Relaxed point defects in YH2S2Cl (P21/m)

Each is one defect in a periodic cell, named by the atoms that it adds and removes. Nearby atoms may have rearranged, and its site needn't be the most stable one. Unless it was free, the lattice is the bulk crystal's, which may come from another functional.

One Y vacancy (Cl10H20S20Y9, net moment 1 μB), relaxed in r2SCAN+rVV10:
59
Lattice="-5.4798 -3.8704 -7.787 7.347 -7.7408 0.0821 5.4798 -15.4816 7.787" pbc="T T T"
H -0.771 -8.357 -6.81
H 0.613 -9.767 -6.344
Cl -2.925 -5.193 -5.983
Y 2.424 -14.549 -5.607
S 0.543 -11.408 -5.25
H -1.46 -6.523 -4.787
S -0.283 -6.785 -4.164
S 1.776 -8.806 -3.619
S 2.121 -16.502 -3.509
H 2.96 -11.722 -3.451
S 2.159 -12.802 -3.403
H 2.883 -9.349 -3.078
H 3.282 -16.443 -2.83
Cl 5.311 -18.431 -2.504
Y -0.322 -12.715 -2.109
Y -0.489 -4.83 -2.124
Y -0.426 -8.593 -2.033
Cl 4.911 -14.495 -1.681
Cl 4.916 -10.576 -1.607
H 2.019 -18.48 -1.242
H 2.316 -6.815 -1.184
H 2.303 -14.715 -1.06
H 2.309 -10.635 -1.087
S 1 -10.664 -0.781
S 0.918 -2.86 -0.766
S 0.797 -18.465 -0.685
S 1.012 -14.658 -0.688
S 1.058 -6.704 -0.72
S 6.021 -24.045 0.731
S 6.283 -20.392 0.77
S 6.255 -16.491 0.81
S 6.348 -12.605 0.827
S 5.918 -8.841 0.98
H 4.979 -20.438 1.117
H 4.687 -9.387 1.132
H 4.966 -16.368 1.192
H 5.072 -12.612 1.256
Cl 2.349 -12.527 1.817
Cl 2.361 -8.811 1.789
Cl 2.436 -4.921 1.827
Cl 2.537 -16.139 2.023
Y 7.7 -18.44 2.173
Y 7.831 -14.563 2.195
Y 7.827 -22.318 2.269
H 4.117 -14.684 2.842
H 3.918 -18.414 2.907
H 4.105 -10.497 3.059
S 5.108 -18.44 3.541
S 5.274 -14.517 3.53
S 5.296 -10.779 3.627
S 7.558 -16.494 4.25
S 7.537 -20.325 4.283
H 8.703 -20.13 4.927
H 8.721 -16.684 4.901
Y 4.97 -16.437 5.534
Y 4.991 -12.685 5.627
Cl 10.341 -22.305 5.948
Cl 10.421 -18.392 6.001
H 7.686 -18.206 6.663
